Relaxed surfaces of Ag2HgSnSe2S2 (C2)

Miller indices refer to the conventional cell with roughly a = 13.5 Å, b = 6.0 Å, c = 6.0 Å, beta = 115.6°. A slab's termination, or an adsorbate's site, needn't be the most stable one. Unless it was free, the lattice is the bulk crystal's, which may come from another functional.

A (100) slab (6 Ag, 3 Hg, 6 S, 6 Se and 3 Sn atoms), relaxed in r2SCAN+rVV10:
24
Lattice="5.8101 0 0 0 5.8728 0 0 0 32.4072" pbc="T T F"
Ag 0.05 0.06 8.402
Se 4.238 1.89 8.541
S 1.593 4.187 8.681
Hg 3.031 0.036 10.066
Sn 0.068 3.027 10.182
S 1.362 1.499 11.547
Se 4.455 4.433 11.777
Ag 2.81 2.8 13.09
Ag 5.717 0.396 13.267
Se 1.527 4.629 14.591
S 4.249 1.634 14.809
Sn 2.954 0.136 16.204
Hg 0.129 3.073 16.204
S 4.249 4.512 17.598
Se 1.527 1.516 17.816
Ag 5.717 5.749 19.14
Ag 2.81 3.346 19.318
Se 4.455 1.713 20.63
S 1.362 4.647 20.86
Sn 0.068 3.118 22.226
Hg 3.031 0.237 22.341
S 1.593 1.959 23.726
Se 4.238 4.256 23.866
Ag 0.05 0.213 24.006

A (001) slab (12 Ag, 6 Hg, 12 S, 12 Se and 6 Sn atoms), relaxed in r2SCAN+rVV10 with the first 22 atoms held:
48
Lattice="7.293 0 0 2.6642 10.6586 0 0 0 30.2881" pbc="T T F"
Se 7.097 1.425 11.736
Se 4.783 6.754 11.736
Hg 1.249 3.495 12.496
Hg 6.228 8.824 12.496
Se 3.748 3.138 13.256
Se 8.727 8.467 13.256
Ag 7.218 0.118 14.031
Ag 4.904 5.448 14.031
S 7.294 4.793 14.412
S 4.98 10.122 14.412
Sn 3.533 1.422 15.144
Sn 8.512 6.751 15.144
S 5.795 0.974 15.876
S 3.481 6.304 15.876
Ag 6.948 3.168 16.257
Ag 4.634 8.498 16.257
Se 2.132 2.436 17.032
Se 7.111 7.765 17.032
Hg 3.577 4.506 17.792
Hg 8.556 9.835 17.792
Se 6.076 4.148 18.552
Se 3.762 9.478 18.552
Se 1.445 1.975 7.71
Se 6.477 7.009 7.778
Hg 4.346 8.102 8.308
S 5.046 3.682 8.959
S 2.488 9.32 9.09
Ag 2.598 3.757 9.187
Ag 7.215 9.057 9.163
Sn 1.216 0.681 9.75
Sn 6.184 5.5 9.937
S 8.516 5.302 10.584
S 6.094 10.649 10.619
Ag 4.635 2.217 10.906
Ag 2.303 7.565 10.91
Ag 2.069 1.205 19.393
Ag 7.239 6.48 19.378
S 4.537 0.491 19.638
S 2.369 5.829 19.67
Sn 5.935 2.341 20.382
Sn 3.433 7.884 20.53
Ag 2.276 3.758 21
S 5.846 7.599 21.173
Ag 7.938 9.506 21.22
S 0.749 1.878 21.374
Hg 5.326 5.436 21.954
Se 4.527 3.17 22.416
Se 2.288 8.343 22.661

A (110) slab (12 Ag, 6 Hg, 12 S, 12 Se and 6 Sn atoms), relaxed in r2SCAN+rVV10 with the first 22 atoms held:
48
Lattice="7.293 0 0 -2.6371 10.7833 0 0 0 30.1043" pbc="T T F"
S 0.026 4.799 11.519
S 2.354 10.191 11.519
Hg 3.743 1.533 12.435
Hg -1.222 6.924 12.435
Se 1.244 0.854 12.928
Se 3.572 6.245 12.928
Ag 0.372 3.291 13.461
Ag 2.7 8.683 13.461
Se 5.188 2.667 14.326
Se 0.223 8.059 14.326
Sn 3.787 4.712 14.968
Sn -1.178 10.104 14.968
S 1.525 4.077 15.545
S 3.853 9.469 15.545
Ag 5.067 0.658 16.039
Ag 0.102 6.05 16.039
S 2.676 0.407 16.754
S 5.004 5.798 16.754
Hg 1.429 2.532 17.67
Hg 3.757 7.924 17.67
Se 6.222 1.853 18.163
Se 1.257 7.244 18.163
Se 5.821 5.219 7.541
Se 0.876 10.346 7.582
Hg 5.678 0.636 8.115
Se 2.284 6.987 8.725
Ag 2.989 1.666 8.902
Se 0.311 1.925 8.964
Ag 4.825 7.078 9.017
Sn 6.061 3.987 9.62
Sn 1.12 8.903 9.802
S -1.207 8.633 10.442
S 3.856 3.253 10.471
Ag 2.386 5.314 10.662
Ag -2.614 10.722 10.698
Ag 5.603 4.434 18.748
Ag 0.355 9.698 18.77
Se 3.001 3.655 19.469
Se -2.159 9.055 19.581
Sn 1.421 5.575 20.11
Sn 6.523 0.464 20.287
S 4.095 0.069 20.792
Ag 4.98 6.744 20.804
S -0.692 4.931 20.974
Ag 1.982 2.015 21.058
Hg 1.986 8.692 21.525
S 2.705 6.518 22.004
S 0.236 1.028 22.312

A (20-1) slab (12 Ag, 6 Hg, 12 S, 12 Se and 6 Sn atoms), relaxed in r2SCAN+rVV10 with the first 22 atoms held:
48
Lattice="7.3295 0 0 2.7237 10.6686 0 0 0 30.1941" pbc="T T F"
S 4.938 3.755 11.777
S 2.635 9.089 11.777
Hg 3.867 1.455 12.465
Hg 8.893 6.789 12.465
S 1.458 2.253 13.153
S 6.485 7.587 13.153
Ag 0.114 0.2 13.532
Ag 5.141 5.534 13.532
Se 5.06 0.529 14.625
Se 2.757 5.863 14.625
Sn 1.484 3.692 15.097
Sn 6.51 9.027 15.097
Se 6.36 4.254 15.569
Se 4.057 9.588 15.569
Ag 4.964 2.294 16.662
Ag 2.661 7.628 16.662
S 2.549 2.724 17.041
S 7.576 8.058 17.041
Hg 1.478 0.424 17.729
Hg 6.504 5.758 17.729
S 6.398 1.221 18.418
S 4.096 6.556 18.418
S 3.72 3.195 7.794
S 8.773 8.9 7.804
Hg 3.477 7.838 8.357
Ag 8.006 6.879 8.914
Ag 2.322 1.576 9.002
Se 7.126 1.653 8.98
Se 5.361 6.551 9.236
Sn 3.849 4.427 9.733
Sn 8.82 10.267 9.925
Se 6.318 10.461 10.436
Se 1.433 5.076 10.482
Ag 7.258 2.851 11.277
Ag 4.932 8.257 11.271
Ag 3.351 4.163 18.921
Ag 8.106 9.652 18.957
Se 8.005 4.751 19.654
Se 5.511 10.075 19.735
Sn 6.465 2.798 20.278
Sn 4.273 7.892 20.442
Ag 2.618 1.628 21.037
Se 9.046 8.186 20.989
Se 4.283 3.516 21.258
Ag 6.855 6.215 21.301
Hg 9.665 10.416 21.791
S 7.706 1.923 22.23
S 5.208 7.363 22.52
